Relaxed structures: Fm-3m LaBi(100) on Pm-3m BaMoO3(100)

4 cells of LaBi(100) on 5 of BaMoO3(100), with [01-1] along [012]; the film is strained by −3.9% and −3.9% in the plane and +0.3% along its normal. The learned potential PET-MAD placed the film on the substrate, for up to three pairs of terminations. DFT then relaxed up to 6 Å on each side of the interface, with the rest of the substrate held and the rest of the film rigid, and the same atoms of each slab alone.

The interface (15 Ba, 16 Bi, 16 La, 15 Mo and 45 O atoms), relaxed in r2SCAN+rVV10:
107
Lattice="4.0299 8.0599 0 -8.0599 4.0299 0 0 0 36" pbc="T T F"
O -2.015 2.011 6.567
Ba -4.028 4.027 6.648
Ba 0.002 4.027 6.648
O -6.045 6.041 6.567
O -2.015 6.041 6.567
O 2.015 6.041 6.567
Ba -4.028 8.057 6.648
Ba 0.002 8.057 6.648
O -2.015 10.071 6.567
Ba -4.028 12.087 6.648
Mo -2.015 2.013 8.577
O 0.001 2.013 8.56
O -6.042 4.027 8.559
O -2.012 4.027 8.559
Mo -6.045 6.042 8.577
O -4.029 6.043 8.56
Mo -2.015 6.042 8.577
O 0.001 6.043 8.56
Mo 2.015 6.042 8.577
O -6.042 8.057 8.559
O -2.012 8.057 8.559
O 2.018 8.057 8.559
O -4.029 10.073 8.56
Mo -2.015 10.072 8.577
O 0.001 10.073 8.56
O -2.013 2.016 10.612
Ba -4.033 4.026 10.615
Ba -0.003 4.026 10.615
O -6.043 6.046 10.612
O -2.013 6.046 10.612
O 2.017 6.046 10.612
Ba -4.033 8.056 10.615
Ba -0.003 8.056 10.615
Ba 4.027 8.056 10.615
O -2.013 10.076 10.612
O -4.029 2.014 12.591
Mo -2.007 2.026 12.602
O 0.008 2.015 12.596
O -6.044 4.022 12.596
O -2.011 4.026 12.59
O 2.015 4.029 12.591
Mo -6.032 6.037 12.602
O -4.032 6.039 12.591
Mo -2.015 6.044 12.583
O 0.003 6.048 12.59
Mo 2.003 6.051 12.602
O -2.019 8.062 12.591
O 2.014 8.067 12.596
O -4.037 10.073 12.596
Mo -2.022 10.062 12.602
O -2.014 6.043 14.528
O -2.023 2.019 14.59
O 2.01 6.035 14.59
O -6.04 6.053 14.59
O -2.005 10.069 14.59
Ba -4.03 12.088 14.648
Ba -4.076 3.952 14.716
Ba 0.077 3.982 14.717
Ba -4.106 8.106 14.716
Ba 0.048 8.135 14.716
Mo -2.015 6.044 16.429
O -1.99 4.054 16.524
O -4.004 6.02 16.521
O -0.026 6.068 16.525
O -2.038 8.033 16.522
O 0.079 1.923 16.659
Mo -1.926 2.119 16.723
O -6.135 3.95 16.659
Mo -5.939 5.956 16.722
Mo 1.91 6.13 16.724
O 2.106 8.137 16.66
Mo -2.1 9.967 16.723
O -4.107 10.163 16.659
O -6.043 8.059 16.834
O 0.001 10.072 16.834
La -4.026 12.086 18.538
La -6.04 8.056 19.346
La 0.004 10.07 19.346
Bi -1.048 2.974 19.467
Bi -5.074 5.078 19.464
Bi 1.056 7.003 19.467
Bi -2.973 9.104 19.464
La -2.008 6.038 19.79
La -0.997 2.97 22.803
La -5.074 5.025 22.799
La 1.059 7.048 22.805
Bi -6.038 8.051 22.806
La -3.019 9.103 22.801
Bi 0.007 10.066 22.806
Bi -4.023 12.081 22.794
Bi -2.008 6.036 22.907
Bi -1.002 3.014 26.143
Bi -5.032 5.029 26.143
Bi 1.013 7.044 26.143
Bi -3.017 9.059 26.143
La -2.008 6.035 26.176
La -6.038 8.05 26.176
La 0.007 10.065 26.176
La -4.023 12.08 26.176
La -1 3.02 29.368
La -5.03 5.035 29.368
La 1.015 7.049 29.368
La -3.015 9.064 29.368
Bi -4.023 2.011 29.508
Bi -8.053 4.026 29.508
Bi -2.008 6.041 29.508
Bi -6.038 8.056 29.508

The strained slab of Fm-3m LaBi(100) alone (16 Bi and 16 La atoms), relaxed in r2SCAN+rVV10:
32
Lattice="4.0299 8.0599 0 -8.0599 4.0299 0 0 0 24" pbc="T T F"
Bi -0.991 3.002 6.919
Bi -5.021 5.017 6.918
Bi 1.024 7.032 6.918
Bi -3.006 9.047 6.919
La -1.998 6.025 7.091
La -6.028 8.04 7.091
La 0.017 10.055 7.091
La -4.013 12.07 7.091
La -0.991 3 10.32
La -5.021 5.015 10.319
La 1.024 7.03 10.319
La -3.007 9.045 10.32
Bi -1.999 6.022 10.363
Bi -6.029 8.037 10.363
Bi 0.016 10.052 10.363
Bi -4.014 12.067 10.363
Bi -0.991 2.997 13.659
Bi -5.021 5.012 13.659
La -1.997 6.018 13.692
Bi 1.024 7.027 13.659
La -6.027 8.033 13.692
Bi -3.006 9.042 13.659
La 0.018 10.048 13.692
La -4.012 12.063 13.692
La -0.989 3.003 16.884
La -5.019 5.018 16.884
La 1.026 7.033 16.884
La -3.004 9.048 16.884
Bi -1.998 6.025 17.024
Bi -6.027 8.04 17.024
Bi 0.018 10.054 17.024
Bi -4.012 12.069 17.024

The interface (15 Ba, 16 Bi, 16 La, 15 Mo and 45 O atoms), relaxed in r2SCAN+rVV10:
107
Lattice="4.0299 8.0599 0 -8.0599 4.0299 0 0 0 38.4" pbc="T T F"
O -4.029 2.014 7.304
O 0 2.014 7.304
O -6.043 4.027 7.301
O -2.013 4.027 7.301
O -4.029 6.044 7.304
O 0 6.044 7.304
O -6.043 8.057 7.301
O -2.013 8.057 7.301
O 2.017 8.057 7.301
O -4.029 10.074 7.304
Mo -2.014 2.017 7.389
Mo -6.044 6.047 7.389
Mo -2.014 6.047 7.389
Mo 2.016 6.047 7.389
Mo -2.014 10.077 7.389
O -2.013 2.012 9.321
Ba -4.032 4.029 9.257
Ba -0.002 4.029 9.257
O -6.043 6.042 9.321
O -2.013 6.042 9.321
O 2.017 6.042 9.321
Ba -4.032 8.059 9.257
Ba -0.002 8.059 9.257
Ba 4.028 8.058 9.257
O -2.013 10.072 9.321
O -4.029 2.014 11.339
O 0.001 2.014 11.339
O -6.042 4.029 11.338
O -2.012 4.029 11.338
O -4.029 6.044 11.339
O 0.001 6.044 11.339
O -6.042 8.059 11.338
O -2.012 8.059 11.338
O 2.018 8.059 11.338
O -4.029 10.074 11.339
Mo -2.015 2.015 11.351
Mo -6.045 6.045 11.351
Mo -2.015 6.045 11.351
Mo 2.015 6.045 11.351
Mo -2.015 10.075 11.351
O -2.014 2.015 13.318
Ba -8.05 4.029 13.346
Ba -4.038 4.03 13.347
Ba 0.001 4.038 13.346
O -6.041 6.047 13.327
O -2.017 6.048 13.327
O 2.018 6.041 13.327
Ba -4.029 8.059 13.338
Ba 0 8.05 13.347
O -2.018 10.072 13.327
Mo -2.014 2.015 15.346
O 0.006 2.017 15.341
O -2.016 4.035 15.341
O 2.018 8.054 15.341
O -0.005 10.072 15.341
O -6.044 4.029 15.387
O 2.018 4.043 15.361
O -4.043 6.047 15.36
Mo -2.037 6.041 15.374
O 0.001 6.044 15.387
Mo 2.039 6.048 15.374
Mo -6.048 6.067 15.374
O -2.017 8.045 15.36
O -4.015 10.072 15.36
Mo -2.011 10.051 15.374
O -2.015 2.015 17.249
O -2.062 6.005 17.317
O -6.084 6.092 17.317
O 2.064 6.084 17.317
O -1.975 10.026 17.316
Ba -4.075 3.977 17.431
Ba -8.014 4.08 17.432
Ba -0.051 4.075 17.432
Ba 0.054 8.014 17.431
Ba -4.029 8.058 17.427
Bi -2.012 2.001 20.596
Bi -6.042 4.015 20.846
Bi 0.002 6.03 20.846
Bi -4.027 8.045 21.011
La 1.007 2.985 21.299
La -2.998 5.02 21.301
La 3.002 7.041 21.298
La -1.001 9.075 21.301
La -2.012 1.999 24.466
Bi 1.006 3.005 24.478
La -6.043 4.014 24.457
Bi -3.019 5.017 24.479
La 0.002 6.029 24.457
Bi 3.024 7.04 24.478
La -4.027 8.044 24.478
Bi -1.001 9.052 24.479
Bi -2.013 1.999 27.776
La 1.011 3.005 27.809
Bi -6.043 4.014 27.776
La -3.019 5.02 27.809
Bi 0.002 6.029 27.776
La 3.026 7.035 27.809
Bi -4.028 8.044 27.776
La -1.004 9.05 27.809
La -2.011 2.004 31.001
La -6.041 4.019 31.001
La 0.004 6.034 31.001
La -4.026 8.049 31.001
Bi 1.01 3.011 31.141
Bi -3.02 5.026 31.141
Bi 3.025 7.041 31.141
Bi -1.005 9.056 31.141
